Relaxed surfaces of CsScO2 (P63/mmc)

Miller indices refer to the conventional cell with roughly a = 3.3 Å, c = 13.4 Å. A slab's termination, or an adsorbate's site, needn't be the most stable one. Unless it was free, the lattice is the bulk crystal's, which may come from another functional.

A (0001) slab (4 Cs, 8 O and 4 Sc atoms), relaxed in r2SCAN:
16
Lattice="3.3348 0 0 0 5.7761 0 0 0 29.7799" pbc="T T F"
Cs 1.667 0.843 8.485
O 0 1.888 10.456
O 1.667 4.868 10.538
Sc 1.667 2.939 11.473
Sc 0 5.774 11.592
O 1.667 0.996 12.603
O 0 3.842 12.555
Cs 0 1.954 14.808
Cs 1.667 4.842 14.972
O 1.667 0.954 17.225
O 0 3.884 17.177
Sc 1.667 2.886 18.188
Sc 0 0.051 18.307
O 0 1.98 19.241
O 1.667 4.776 19.324
Cs 0 3.731 21.295

A (10-12) slab (8 Cs, 16 O and 8 Sc atoms), relaxed in r2SCAN:
32
Lattice="3.3348 0 0 0 14.5918 0 0 0 26.9324" pbc="T T F"
Cs 0 7.568 8.236
O 0 10.308 8.506
O 1.667 5.052 9.222
Cs 0 0.318 9.381
Sc 1.667 10.739 9.604
Sc 0 3.944 9.795
O 1.667 2.439 10.035
O 0 11.668 10.845
O 1.667 9.288 10.947
Cs 1.667 6.659 11.653
O 0 4.05 11.77
Sc 1.667 2.672 12.208
Sc 0 10.004 12.196
Cs 1.667 13.458 12.375
O 0 1.393 12.602
O 1.667 10.598 13.42
O 0 8.296 13.512
O 1.667 2.91 14.33
Cs 0 5.436 14.557
Sc 0 1.631 14.724
Sc 1.667 8.891 14.736
O 1.667 0.253 15.163
Cs 0 12.236 15.28
O 0 9.606 15.986
O 1.667 7.226 16.087
O 0 1.864 16.897
Sc 1.667 0.358 17.138
Sc 0 8.156 17.328
Cs 1.667 3.984 17.552
O 0 13.842 17.71
O 1.667 8.586 18.426
Cs 1.667 11.326 18.696
